Relaxed point defects in Hf5Si3Ge2O20 (I41/amd)

Each is one defect in a periodic cell, named by the atoms that it adds and removes. Nearby atoms may have rearranged, and its site needn't be the most stable one. Unless it was free, the lattice is the bulk crystal's, which may come from another functional.

One interstitial Ni atom (Ge16Hf40NiO160Si24, charge +1, atomic moments summing to 1 μB), loosely relaxed in r2SCAN:
241
Lattice="0 13.245 0 13.245 0 0 3.3112 3.3112 -15.2091" pbc="T T T"
O 4.518 4.968 -14.859
O 8.705 4.972 -14.857
O 11.144 4.974 -14.863
O 4.518 11.617 -14.851
O 8.679 11.592 -14.866
O 11.094 11.63 -14.879
O 15.318 11.633 -14.869
O 15.325 4.978 -14.847
Si 3.391 8.2 -14.455
Si 9.914 8.283 -14.467
Hf 6.62 11.593 -14.45
Hf 13.116 11.683 -14.499
Si 3.302 14.915 -14.471
Si 9.924 14.904 -14.465
Hf 6.614 4.966 -14.442
Hf 13.233 4.978 -14.438
O 6.607 7.021 -14.101
O 13.199 7.033 -14.125
O 6.589 9.538 -14.099
O 12.919 9.558 -14.114
O 6.6 13.64 -14.104
O 13.236 13.673 -14.107
O 6.613 16.159 -14.103
O 13.238 16.177 -14.106
Ni 14.797 9.773 -13.875
O 3.356 7.035 -13.351
O 9.93 7.072 -13.382
O 3.421 9.485 -13.408
O 9.924 9.507 -13.4
O 3.314 13.699 -13.379
O 9.92 13.687 -13.383
O 3.302 16.119 -13.381
O 9.929 16.12 -13.383
Hf 3.309 4.949 -12.959
Hf 9.926 4.968 -12.973
Hf 9.91 11.595 -12.968
Ge 6.624 8.277 -12.891
Ge 13.279 8.254 -12.88
Hf 3.391 11.671 -12.949
Ge 6.615 14.9 -12.898
Ge 13.237 14.929 -12.893
O 5.402 4.956 -12.504
O 7.832 4.97 -12.506
O 12.025 4.966 -12.505
O 14.455 4.977 -12.497
O 14.457 11.453 -12.544
O 5.419 11.604 -12.493
O 7.836 11.588 -12.504
O 12.021 11.638 -12.519
O 5.366 8.276 -11.677
O 7.89 8.283 -11.692
O 12 8.26 -11.686
O 5.355 14.89 -11.69
O 7.875 14.898 -11.692
O 11.977 14.897 -11.69
O 14.508 14.889 -11.701
O 14.513 8.152 -11.611
Si 6.619 4.965 -11.404
Si 13.237 4.957 -11.398
Hf 9.947 8.275 -11.408
Si 6.637 11.59 -11.39
Si 13.233 11.557 -11.417
Hf 3.311 14.907 -11.385
Hf 9.924 14.903 -11.404
Hf 3.335 8.242 -11.311
O 3.303 3.695 -11.112
O 9.928 3.707 -11.12
O 3.327 6.205 -11.094
O 9.929 6.228 -11.12
O 3.31 10.32 -11.137
O 9.942 10.33 -11.127
O 3.301 12.839 -11.119
O 9.919 12.849 -11.12
O 6.617 3.749 -10.305
O 13.245 3.73 -10.31
O 6.621 6.181 -10.304
O 13.222 6.155 -10.279
O 13.23 10.346 -10.32
O 6.627 10.37 -10.303
O 6.628 12.806 -10.298
O 13.277 12.784 -10.333
Ge 3.307 4.943 -9.893
Ge 9.93 4.967 -9.911
Ge 3.306 11.566 -9.911
Ge 9.932 11.586 -9.913
Hf 13.236 8.25 -9.817
Hf 6.638 8.273 -9.829
Hf 6.62 14.903 -9.83
Hf 13.239 14.887 -9.837
O 2.106 8.277 -9.399
O 4.527 8.271 -9.414
O 8.719 8.276 -9.428
O 11.144 8.27 -9.428
O 2.094 14.891 -9.431
O 4.52 14.896 -9.427
O 8.714 14.902 -9.429
O 11.145 14.891 -9.43
O 2.046 4.957 -8.694
O 4.569 4.956 -8.695
O 8.67 4.968 -8.706
O 11.187 4.958 -8.703
O 2.049 11.571 -8.707
O 4.568 11.58 -8.711
O 8.673 11.583 -8.707
O 11.196 11.588 -8.714
Hf 6.621 4.964 -8.365
Hf 13.237 4.953 -8.363
Hf 6.621 11.59 -8.361
Hf 13.244 11.577 -8.368
Si 3.318 8.273 -8.318
Si 9.932 8.274 -8.342
Si 3.305 14.893 -8.342
Si 9.93 14.898 -8.346
O 13.24 2.863 -7.954
O 6.62 9.496 -7.951
O 13.241 13.67 -7.959
O 6.618 2.874 -7.95
O 6.621 7.058 -7.949
O 13.24 7.051 -7.938
O 13.242 9.491 -7.948
O 6.617 13.682 -7.949
O 3.305 2.867 -7.254
O 9.929 2.872 -7.255
O 9.93 7.056 -7.252
O 9.932 9.496 -7.256
O 3.306 13.673 -7.256
O 9.928 13.678 -7.259
O 3.317 7.052 -7.24
O 3.319 9.494 -7.239
Si 13.239 1.644 -6.865
Si 6.616 1.656 -6.859
Si 6.619 8.278 -6.86
Si 13.241 8.276 -6.856
Hf 3.306 4.957 -6.828
Hf 9.931 4.963 -6.84
Hf 3.307 11.587 -6.83
Hf 9.93 11.589 -6.839
O 5.359 4.964 -6.497
O 7.881 4.965 -6.497
O 11.982 4.96 -6.497
O 14.497 4.961 -6.492
O 5.358 11.59 -6.502
O 7.878 11.59 -6.501
O 11.981 11.587 -6.504
O 14.5 11.586 -6.502
O 12.024 1.648 -5.781
O 14.452 1.648 -5.779
O 5.399 1.655 -5.777
O 7.831 1.657 -5.777
O 5.405 8.278 -5.774
O 7.834 8.278 -5.778
O 12.026 8.28 -5.773
O 14.456 8.279 -5.773
Hf 3.303 1.652 -5.369
Hf 9.926 1.654 -5.376
Hf 3.308 8.275 -5.36
Hf 9.928 8.279 -5.376
Ge 6.619 4.967 -5.295
Ge 13.238 4.969 -5.29
Ge 6.618 11.593 -5.296
Ge 13.239 11.594 -5.297
O 3.304 3.748 -4.9
O 9.937 3.751 -4.893
O 3.304 6.181 -4.897
O 9.939 6.185 -4.893
O 3.303 10.372 -4.893
O 9.926 10.373 -4.898
O 3.302 12.806 -4.899
O 9.928 12.807 -4.904
O 6.611 3.708 -4.086
O 13.231 3.712 -4.077
O 6.614 6.226 -4.086
O 13.231 6.23 -4.078
O 6.617 10.332 -4.09
O 13.237 10.336 -4.087
O 6.612 12.852 -4.087
O 13.237 12.853 -4.086
Hf 6.61 1.655 -3.802
Hf 13.234 1.657 -3.809
Si 3.297 4.964 -3.804
Si 9.938 4.968 -3.797
Hf 6.61 8.281 -3.811
Hf 13.239 8.288 -3.813
Si 3.301 11.591 -3.798
Si 9.925 11.593 -3.802
O 2.034 1.663 -3.507
O 4.56 1.654 -3.515
O 8.662 1.658 -3.516
O 11.186 1.655 -3.518
O 2.037 8.275 -3.51
O 4.561 8.273 -3.513
O 8.66 8.272 -3.518
O 11.192 8.287 -3.511
O 2.079 4.969 -2.709
O 4.509 4.964 -2.698
O 8.709 4.967 -2.703
O 11.137 4.973 -2.667
O 2.086 11.594 -2.696
O 4.516 11.594 -2.697
O 8.709 11.604 -2.701
O 11.138 11.596 -2.696
Ge 3.301 1.655 -2.307
Ge 9.925 1.66 -2.316
Hf 13.242 4.977 -2.252
Ge 3.299 8.277 -2.307
Ge 9.924 8.28 -2.319
Hf 6.591 4.963 -2.245
Hf 6.609 11.597 -2.235
Hf 13.239 11.602 -2.237
O 6.611 0.442 -1.821
O 13.229 0.456 -1.823
O 6.604 2.873 -1.826
O 13.2 2.899 -1.799
O 6.593 7.062 -1.825
O 13.24 7.058 -1.799
O 6.586 9.501 -1.837
O 13.24 9.503 -1.83
O 3.302 0.398 -1.097
O 9.928 0.411 -1.099
O 3.305 2.914 -1.1
O 9.928 2.92 -1.11
O 3.287 7.017 -1.099
O 9.923 7.032 -1.096
O 3.3 9.537 -1.101
O 9.88 9.554 -1.12
Hf 3.315 4.961 -0.769
Hf 9.843 4.952 -0.791
Si 6.568 8.288 -0.761
Hf 3.305 11.593 -0.763
Hf 9.92 11.616 -0.773
Si 6.61 1.659 -0.741
Si 13.228 1.666 -0.734
Si 13.242 8.297 -0.747
O 1.221 4.911 -0.38
O 7.797 4.948 -0.38
O 5.379 4.968 -0.341
O 1.208 11.598 -0.348
O 5.393 11.59 -0.343
O 7.833 11.593 -0.346
O 12.013 11.592 -0.343
O 11.99 5.054 -0.211
